Relaxed structures from a DFT study of interstitial H in amorphous In-Ga-Zn oxide (In:Ga:Zn = 2:1:2)

They can include metastable forms and reference structures, such as a clean host or a free molecule. Learned potentials proposed many of the starting structures, and made any amorphous part.

A periodic cell (Ga14HIn28O91Zn28, charge -1), relaxed in r2SCAN:
162
Lattice="12.618 0 0 0 12.618 0 0 0 12.618" pbc="T T T"
O 3.993 10.317 0.001
Zn 5.835 4.301 0.124
In 1.715 9.375 0.197
Ga 6.839 7.243 0.304
O 4.376 3.147 0.671
O 7.637 3.676 0.737
In 9.409 4.93 0.742
In 10.678 7.984 0.728
O 9.489 9.875 0.727
O 11.324 5.904 0.78
H 2.797 12.482 0.786
O 3.001 7.816 0.874
O 12.271 12.573 0.879
O 5.639 6.009 1.093
Zn 5.319 1.592 1.23
O 12.34 9.322 1.22
O 6.524 8.738 1.304
O 1.344 5.129 1.409
O 7.138 11.595 1.412
Ga 8.299 0.476 1.466
In 10.981 11.166 1.621
Zn 2.837 3.679 1.72
Ga 7.876 9.92 1.673
O 1.721 2.068 1.778
In 4.309 9.291 1.83
O 2.267 10.307 2.148
Zn 12.366 1.506 2.172
O 7.059 1.577 2.26
Zn 12.277 4.777 2.315
Zn 2.441 6.547 2.32
O 11.339 3.082 2.434
O 9.724 0.048 2.503
In 2.356 12.566 2.574
O 4.515 0.562 2.654
Ga 7.606 3.343 2.712
O 8.776 4.952 2.723
O 10.25 7.673 2.74
Zn 5.968 11.921 3.009
O 3.453 4.895 3.123
Zn 5.354 5.65 3.183
In 0.701 9.395 3.2
O 4.119 7.662 3.294
O 8.463 9.768 3.409
O 0.5 0.313 3.521
O 5.247 10.166 3.475
O 1.192 7.399 3.618
O 11.469 10.459 3.599
Ga 9.7 6.191 3.653
O 6.231 3.929 3.814
O 11.299 5.355 4.052
Zn 8.925 0.648 4.207
O 8.683 2.619 4.219
Zn 10.607 3.294 4.187
Zn 4.453 1.437 4.341
O 6.401 6.842 4.346
Ga 5.472 8.503 4.415
In 10.192 8.963 4.387
O 7.277 12.122 4.561
O 3.077 12.507 4.695
Ga 2.897 4.363 4.807
Zn 2.943 7.481 4.934
O 1.232 10.288 5.027
Ga 7.789 10.404 4.987
In 12.08 11.987 5.016
O 1.094 4.49 5.111
In 0.091 6.429 5.222
O 9.22 7.067 5.228
O 3.207 2.627 5.324
O 10.2 0.303 5.594
In 7.104 3.194 5.656
O 3.694 5.751 5.742
O 6.75 9.134 5.684
In 3.224 10.71 5.721
O 5.647 1.643 5.832
Ga 7.503 6.722 5.813
O 4.129 8.808 5.779
Zn 2.061 0.994 5.889
O 11.575 8.242 5.858
O 9.323 10.037 6.034
O 11.014 3.305 6.094
Zn 6.231 12.472 6.213
O 8.136 4.956 6.426
O 1.589 7.423 6.372
O 0.251 0.897 6.453
In 0.623 9.268 6.831
In 0.477 3.549 6.896
O 4.898 11.256 6.9
Zn 10.074 1.866 6.972
In 10.15 5.104 7.018
Zn 5.117 5.684 7
O 11.797 10.936 6.969
Zn 9.506 11.721 7.057
O 12.219 5.539 7.195
Zn 5.475 9.27 7.181
O 8.149 2.192 7.332
O 6.441 7.059 7.265
In 4.246 2.562 7.376
O 5.851 3.943 7.459
Zn 2.508 6.071 7.459
O 7.586 11.968 7.521
In 10.282 8.823 7.632
O 2.216 10.35 7.596
O 2.928 0.934 7.712
O 2.597 4.044 7.788
Ga 12.209 12.511 7.884
O 10.454 0.376 8.343
O 10.196 6.837 8.344
Zn 4.352 12.297 8.424
Ga 7.441 0.998 8.597
O 5.583 1.18 8.715
O 0.112 2.65 8.709
O 9.877 3.933 8.732
In 7.73 4.059 8.677
O 12.251 8.561 8.706
O 4.248 6.289 8.755
Ga 12.217 6.615 8.762
O 5.948 9.218 9.027
O 9.192 9.785 9.04
O 1.442 6.413 9.062
Zn 7.467 10.608 9.066
O 0.687 12.306 9.306
In 1.764 1.603 9.411
In 6.119 7.094 9.393
In 2.129 10.63 9.592
O 7.754 5.888 9.712
In 3.522 4.648 9.842
O 3.503 2.604 9.897
O 8.149 12.533 9.932
O 7.468 2.494 10.05
Ga 9.936 0.161 10.228
In 11.392 3.412 10.228
O 3.943 11.538 10.15
O 11.701 5.676 10.317
O 3.121 8.871 10.31
Ga 2.185 7.355 10.411
In 9.641 6.292 10.459
In 5.407 2.232 10.642
Zn 12.071 9.069 10.639
O 5.428 4.348 10.825
O 11.113 1.408 10.882
In 5.096 9.694 10.951
O 10.708 11.28 10.998
Zn 9.251 9.886 11.096
O 10.424 8.215 11.239
O 0.816 10.425 11.241
O 7.18 10.356 11.172
O 1.825 0.805 11.385
O 2.771 5.843 11.392
O 5.659 7.578 11.45
In 12.516 12.409 11.446
O 0.524 3.592 11.517
O 9.731 4.14 11.479
O 0.757 7.712 11.603
Zn 8.486 2.636 11.733
Zn 7.106 12.209 11.725
O 5.443 0.667 12.032
Zn 3.648 12.3 12.001
In 0.472 5.597 12.106
O 8.578 0.82 12.341
Zn 1.431 2.286 12.539
Zn 4.164 6.609 12.492
O 8.582 6.764 12.606

A periodic cell (Ga14HIn28O91Zn28, charge -1), relaxed in HSE06:
162
Lattice="12.618 0 0 0 12.618 0 0 0 12.618" pbc="T T T"
Zn 5.828 4.298 0.145
In 1.701 9.368 0.204
Ga 6.83 7.248 0.281
O 4.385 3.154 0.725
In 9.385 4.955 0.727
In 10.69 7.991 0.729
O 9.505 9.879 0.733
O 7.639 3.683 0.751
O 11.308 5.91 0.777
H 2.77 12.471 0.79
O 2.994 7.821 0.863
O 12.223 12.565 0.856
O 5.631 6.024 1.075
Zn 5.326 1.589 1.243
O 12.347 9.315 1.229
O 6.538 8.743 1.273
O 1.339 5.143 1.407
O 7.151 11.593 1.408
Ga 8.303 0.473 1.465
In 10.981 11.159 1.642
Zn 2.829 3.679 1.745
Ga 7.883 9.917 1.665
O 1.722 2.061 1.772
In 4.304 9.282 1.813
O 2.266 10.296 2.139
Zn 12.38 1.482 2.173
O 7.077 1.58 2.267
Zn 12.268 4.766 2.304
Zn 2.431 6.557 2.325
O 9.718 0.033 2.503
O 11.38 3.062 2.481
In 2.37 12.556 2.578
O 4.519 0.553 2.668
Ga 7.625 3.343 2.72
O 8.82 4.933 2.718
O 10.252 7.676 2.729
Zn 5.977 11.908 2.999
O 3.44 4.898 3.15
Zn 5.349 5.647 3.184
In 0.71 9.399 3.203
O 4.104 7.672 3.286
O 8.473 9.764 3.398
O 5.271 10.144 3.427
O 0.503 0.248 3.492
Ga 9.717 6.192 3.642
O 1.187 7.412 3.631
O 11.474 10.438 3.603
O 6.267 3.944 3.825
O 11.312 5.367 4.059
Zn 8.922 0.638 4.201
O 8.693 2.614 4.234
Zn 10.619 3.304 4.211
O 6.377 6.85 4.35
Zn 4.449 1.432 4.354
Ga 5.455 8.511 4.404
In 10.189 8.954 4.381
O 7.274 12.106 4.566
O 3.069 12.505 4.707
Ga 2.898 4.378 4.836
Zn 2.94 7.491 4.941
O 1.227 10.276 5.033
Ga 7.789 10.388 4.968
In 12.088 11.968 5.012
O 1.103 4.506 5.164
In 0.089 6.437 5.229
O 9.199 7.079 5.19
O 3.214 2.639 5.334
O 10.207 0.28 5.578
In 7.124 3.195 5.661
O 6.726 9.15 5.67
O 5.66 1.653 5.832
O 3.696 5.765 5.76
Ga 7.502 6.713 5.794
O 4.112 8.842 5.76
In 3.192 10.725 5.754
Zn 2.066 1.011 5.904
O 11.562 8.234 5.856
O 9.312 10.017 6.025
O 11.029 3.312 6.128
Zn 6.232 12.471 6.213
O 0.259 0.839 6.446
O 8.154 4.958 6.411
O 1.578 7.425 6.375
In 0.61 9.255 6.829
Zn 10.087 1.837 6.941
In 0.483 3.607 6.943
O 4.876 11.276 6.904
Zn 5.13 5.679 7.008
O 11.787 10.905 6.957
Zn 9.5 11.706 7.043
In 10.143 5.09 7.051
O 12.198 5.558 7.202
Zn 5.465 9.296 7.165
O 8.168 2.202 7.341
O 6.457 7.053 7.252
In 4.26 2.574 7.36
O 5.87 3.938 7.457
Zn 2.526 6.095 7.476
O 7.583 11.983 7.528
In 10.276 8.813 7.624
O 2.182 10.347 7.607
O 2.936 0.969 7.724
O 2.639 4.055 7.807
Ga 12.222 12.463 7.874
O 10.474 0.357 8.317
O 10.183 6.841 8.342
Zn 4.348 12.319 8.434
Ga 7.443 1.012 8.598
O 5.583 1.198 8.714
O 0.143 2.685 8.726
In 7.726 4.058 8.692
O 12.234 8.56 8.702
O 9.865 3.965 8.773
O 4.273 6.281 8.764
Ga 12.209 6.624 8.768
O 5.939 9.217 9.014
O 9.189 9.781 9.018
O 1.433 6.434 9.055
Zn 7.468 10.612 9.063
O 0.696 12.298 9.298
In 1.763 1.595 9.417
In 6.132 7.111 9.371
In 2.13 10.621 9.6
O 7.75 5.894 9.7
In 3.549 4.644 9.847
O 8.17 12.558 9.924
O 3.472 2.608 9.962
O 7.452 2.502 10.052
O 3.933 11.53 10.144
Ga 9.959 0.153 10.184
In 11.39 3.412 10.246
O 11.692 5.684 10.316
O 3.116 8.864 10.3
In 9.638 6.281 10.448
Ga 2.177 7.351 10.414
In 5.395 2.227 10.636
Zn 12.066 9.064 10.635
O 5.424 4.322 10.843
O 11.121 1.399 10.85
In 5.093 9.69 10.937
O 10.723 11.273 10.952
Zn 9.262 9.887 11.075
O 7.167 10.377 11.143
O 10.418 8.207 11.248
O 0.823 10.415 11.244
O 1.791 0.799 11.381
O 2.776 5.841 11.372
O 5.662 7.585 11.424
In 12.508 12.396 11.441
O 9.732 4.141 11.491
O 0.478 3.606 11.557
O 0.756 7.702 11.607
Zn 8.476 2.642 11.736
Zn 7.119 12.225 11.715
O 5.44 0.679 12.028
Zn 3.665 12.284 12.009
In 0.455 5.603 12.116
O 8.571 0.831 12.349
Zn 1.42 2.281 12.53
Zn 4.161 6.628 12.469
O 8.564 6.758 12.58
O 4.005 10.303 12.608

A periodic cell (Ga14HIn28O91Zn28, charge -1), relaxed in r2SCAN:
162
Lattice="12.618 0 0 0 12.618 0 0 0 12.618" pbc="T T T"
Zn 5.993 4.383 0.029
O 4.075 10.44 0.011
O 8.589 6.79 0.144
In 1.585 9.374 0.172
Ga 6.857 7.306 0.323
O 4.581 3.17 0.567
O 11.319 5.979 0.604
O 7.716 3.688 0.748
In 10.585 7.928 0.697
O 9.414 9.802 0.715
In 9.532 4.936 0.774
O 2.969 7.952 0.876
O 12.16 12.515 0.99
O 5.669 6.03 1.061
Zn 5.36 1.58 1.216
O 12.267 9.315 1.196
O 6.441 8.777 1.33
O 1.525 5.142 1.358
O 7.176 11.632 1.413
Ga 8.322 0.509 1.494
Zn 3.131 3.875 1.552
In 10.884 11.043 1.577
Ga 7.814 9.918 1.674
O 1.846 2.364 1.836
In 4.202 9.46 1.852
O 2.14 10.556 2.019
In 2.062 0.207 2.341
Zn 11.683 1.26 2.301
O 7.037 1.568 2.271
Zn 2.402 6.647 2.342
O 9.808 0.17 2.513
O 4.354 0.513 2.479
O 11.405 3.116 2.539
Zn 0.552 3.882 2.566
Ga 7.641 3.342 2.689
O 8.891 4.898 2.757
O 10.406 7.59 2.792
O 3.618 5.071 3.026
Zn 5.938 11.994 2.982
Zn 5.485 5.662 3.119
In 0.692 9.524 3.179
O 3.949 7.882 3.323
O 8.501 9.816 3.368
O 5.191 10.28 3.48
O 0.341 0.465 3.583
O 1.149 7.548 3.604
O 11.444 10.511 3.593
Ga 9.61 6.24 3.736
O 6.309 3.98 3.775
Zn 4.384 1.403 4.221
O 8.677 2.567 4.194
Zn 10.5 3.425 4.191
Zn 8.932 0.61 4.287
O 1.077 4.692 4.369
O 6.212 6.912 4.38
Ga 5.35 8.61 4.424
In 10.207 8.977 4.371
O 7.287 12.104 4.523
Ga 2.897 4.471 4.62
O 2.957 0.023 4.652
O 10.876 5.372 4.756
Zn 2.879 7.555 4.973
Ga 7.813 10.386 4.973
In 0.063 6.446 5.121
O 8.981 7.324 5.102
O 1.155 10.374 5.065
In 12.055 11.953 5.114
O 3.445 2.828 5.165
In 7.151 3.233 5.623
O 10.135 0.148 5.695
O 5.714 1.611 5.682
O 6.662 9.212 5.666
In 3.156 10.87 5.726
Zn 1.94 1.106 5.849
H 1.389 2.752 5.752
O 3.53 5.727 5.841
Ga 7.394 6.804 5.799
O 11.583 8.25 5.833
O 4.022 8.928 5.816
O 9.318 10.039 6.031
O 10.814 3.13 6.138
Zn 6.277 12.466 6.185
O 8.122 5.05 6.319
O 1.536 7.401 6.386
O 0.219 0.625 6.623
In 0.156 3.338 6.77
In 10.156 5.122 6.885
In 0.648 9.248 6.859
O 4.869 11.331 6.874
Zn 9.991 1.659 7.03
Zn 5.07 5.681 7.011
In 4.37 2.557 7.144
O 12.342 5.402 7.123
Zn 5.408 9.344 7.185
O 11.754 10.788 7.248
O 6.346 7.105 7.26
Zn 9.488 11.574 7.301
O 8.124 2.215 7.388
O 5.918 3.974 7.363
Zn 2.51 6.076 7.506
O 2.985 0.989 7.61
In 10.367 8.832 7.622
O 2.151 10.469 7.627
O 7.526 12.023 7.6
Ga 12.241 12.383 8.127
O 2.868 3.745 8.167
O 10.278 6.826 8.233
Zn 4.337 12.347 8.407
O 10.482 0.328 8.495
Ga 7.391 1.042 8.674
O 5.498 1.297 8.749
O 0.026 2.697 8.712
In 7.714 4.082 8.679
Ga 12.294 6.488 8.691
O 12.356 8.421 8.707
O 9.845 4.152 8.78
O 4.238 6.258 8.797
O 9.257 9.963 8.928
O 5.931 9.249 9.022
In 1.872 1.925 9.141
O 1.513 6.272 9.105
Zn 7.44 10.619 9.097
In 6.085 7.116 9.388
O 0.858 12.563 9.534
In 2.152 10.667 9.636
O 7.731 5.926 9.724
In 3.524 4.595 9.975
O 8.147 12.571 9.989
O 7.425 2.516 10.083
O 3.984 11.556 10.123
In 11.426 3.399 10.291
O 11.773 5.621 10.277
In 9.708 6.166 10.31
O 3.116 8.881 10.338
Ga 9.927 0.195 10.392
Ga 2.215 7.327 10.415
Zn 12.082 8.905 10.608
In 5.307 2.212 10.705
O 3.139 2.464 10.7
O 5.457 4.308 10.746
O 11.175 1.408 10.998
In 5.11 9.71 10.962
Zn 9.294 9.883 11.03
O 10.36 8.176 11.143
O 7.218 10.336 11.167
O 0.739 10.399 11.178
O 10.688 11.319 11.162
O 9.751 4.123 11.489
O 2.839 5.88 11.457
O 5.671 7.618 11.46
O 0.569 3.529 11.575
O 0.773 7.671 11.589
In 12.584 12.429 11.589
Zn 8.477 2.655 11.732
Zn 7.156 12.188 11.755
O 5.5 0.63 12.046
Zn 3.743 12.286 12.009
In 0.475 5.547 12.177
O 8.636 0.841 12.37
Zn 1.801 2.302 12.407
O 2.01 0.332 12.517
Zn 4.166 6.724 12.562

A periodic cell (Ga14HIn28O91Zn28, charge -1), relaxed in HSE06:
162
Lattice="12.618 0 0 0 12.618 0 0 0 12.618" pbc="T T T"
O 4.136 10.447 0.013
Zn 5.975 4.372 0.057
O 8.568 6.806 0.188
In 1.528 9.35 0.193
Ga 6.838 7.312 0.328
O 4.578 3.173 0.623
O 11.287 5.985 0.592
O 7.717 3.696 0.747
In 9.496 4.959 0.74
In 10.556 7.928 0.688
O 9.421 9.815 0.711
O 2.95 7.964 0.861
O 12.089 12.491 0.939
O 5.647 6.041 1.053
Zn 5.364 1.57 1.222
O 12.248 9.301 1.216
O 6.446 8.785 1.322
O 1.515 5.151 1.373
O 7.18 11.632 1.414
Ga 8.322 0.504 1.491
Zn 3.13 3.874 1.604
In 10.876 11.025 1.617
Ga 7.816 9.92 1.663
O 1.854 2.359 1.844
In 4.184 9.462 1.835
O 2.126 10.537 2.004
In 2.08 0.205 2.315
Zn 11.69 1.234 2.274
O 7.051 1.574 2.27
Zn 2.391 6.656 2.347
O 9.799 0.155 2.513
O 4.349 0.511 2.496
O 11.443 3.076 2.58
Zn 0.565 3.872 2.59
Ga 7.659 3.339 2.689
O 8.945 4.862 2.745
O 10.399 7.592 2.78
Zn 5.937 11.977 2.972
O 3.598 5.078 3.073
Zn 5.472 5.652 3.121
In 0.698 9.527 3.192
O 3.924 7.899 3.309
O 8.517 9.826 3.352
O 5.194 10.263 3.445
O 0.355 0.393 3.524
O 1.132 7.553 3.615
O 11.45 10.49 3.607
Ga 9.62 6.233 3.716
O 6.34 3.994 3.774
Zn 4.37 1.399 4.245
O 8.676 2.561 4.208
Zn 10.495 3.436 4.189
Zn 8.922 0.598 4.277
O 1.068 4.682 4.41
O 6.181 6.917 4.377
Ga 5.333 8.617 4.406
In 10.202 8.962 4.362
O 7.278 12.088 4.527
O 2.962 0.019 4.69
Ga 2.884 4.481 4.67
O 10.875 5.389 4.764
Zn 2.869 7.572 4.964
Ga 7.814 10.371 4.952
In 0.06 6.446 5.133
O 8.955 7.322 5.054
O 1.158 10.373 5.068
In 12.069 11.957 5.096
O 3.451 2.837 5.193
In 7.157 3.233 5.619
O 6.65 9.215 5.64
O 10.149 0.14 5.669
O 5.72 1.615 5.692
Ga 7.383 6.798 5.772
O 11.568 8.248 5.83
O 4.013 8.945 5.801
In 3.14 10.874 5.761
Zn 1.965 1.116 5.89
O 3.524 5.746 5.872
H 1.539 2.844 6.008
O 9.312 10.022 6.014
O 10.83 3.145 6.146
Zn 6.276 12.46 6.188
O 8.126 5.052 6.285
O 1.52 7.438 6.378
O 0.224 0.633 6.591
In 0.142 3.368 6.802
In 10.143 5.129 6.876
In 0.621 9.264 6.853
O 4.865 11.328 6.885
Zn 9.992 1.654 6.99
Zn 5.086 5.662 7.019
O 12.323 5.421 7.123
In 4.393 2.545 7.162
O 6.359 7.097 7.248
Zn 5.416 9.345 7.166
O 11.757 10.802 7.225
Zn 9.501 11.566 7.275
O 8.135 2.221 7.386
O 5.941 3.963 7.36
Zn 2.565 6.231 7.531
O 2.999 0.985 7.637
In 10.353 8.822 7.602
O 2.127 10.457 7.642
O 7.536 12.033 7.598
Ga 12.263 12.388 8.103
O 2.946 3.697 8.236
O 10.261 6.832 8.209
Zn 4.342 12.341 8.422
O 10.505 0.334 8.453
Ga 7.403 1.051 8.669
O 0.054 2.719 8.743
In 7.715 4.076 8.68
Ga 12.299 6.494 8.684
O 12.329 8.423 8.696
O 5.509 1.287 8.756
O 9.831 4.187 8.777
O 4.263 6.262 8.799
O 9.249 9.953 8.892
O 5.926 9.243 9.013
In 1.893 1.934 9.149
O 1.516 6.308 9.098
Zn 7.441 10.623 9.079
In 6.104 7.132 9.372
O 0.858 12.553 9.525
In 2.151 10.649 9.645
O 7.724 5.922 9.717
In 3.545 4.607 9.988
O 8.175 12.599 9.977
O 7.413 2.526 10.075
O 3.969 11.539 10.126
In 9.717 6.135 10.246
Ga 9.961 0.181 10.324
In 11.445 3.394 10.317
O 11.775 5.617 10.259
O 3.11 8.87 10.339
Ga 2.191 7.329 10.443
Zn 12.057 8.901 10.599
In 5.295 2.203 10.695
O 3.126 2.439 10.736
O 5.441 4.277 10.774
O 11.18 1.393 10.971
In 5.114 9.707 10.954
Zn 9.295 9.88 10.996
O 10.335 8.157 11.136
O 7.213 10.361 11.131
O 10.713 11.295 11.065
O 0.749 10.382 11.184
O 2.838 5.881 11.449
O 5.68 7.625 11.446
O 9.755 4.12 11.478
O 0.543 3.537 11.622
O 0.746 7.655 11.6
In 12.571 12.402 11.57
Zn 8.475 2.65 11.723
Zn 7.168 12.208 11.738
O 5.495 0.642 12.039
Zn 3.739 12.272 12.013
In 0.447 5.541 12.208
O 8.626 0.847 12.378
Zn 1.808 2.297 12.417
Zn 4.161 6.751 12.542
O 1.999 0.311 12.551
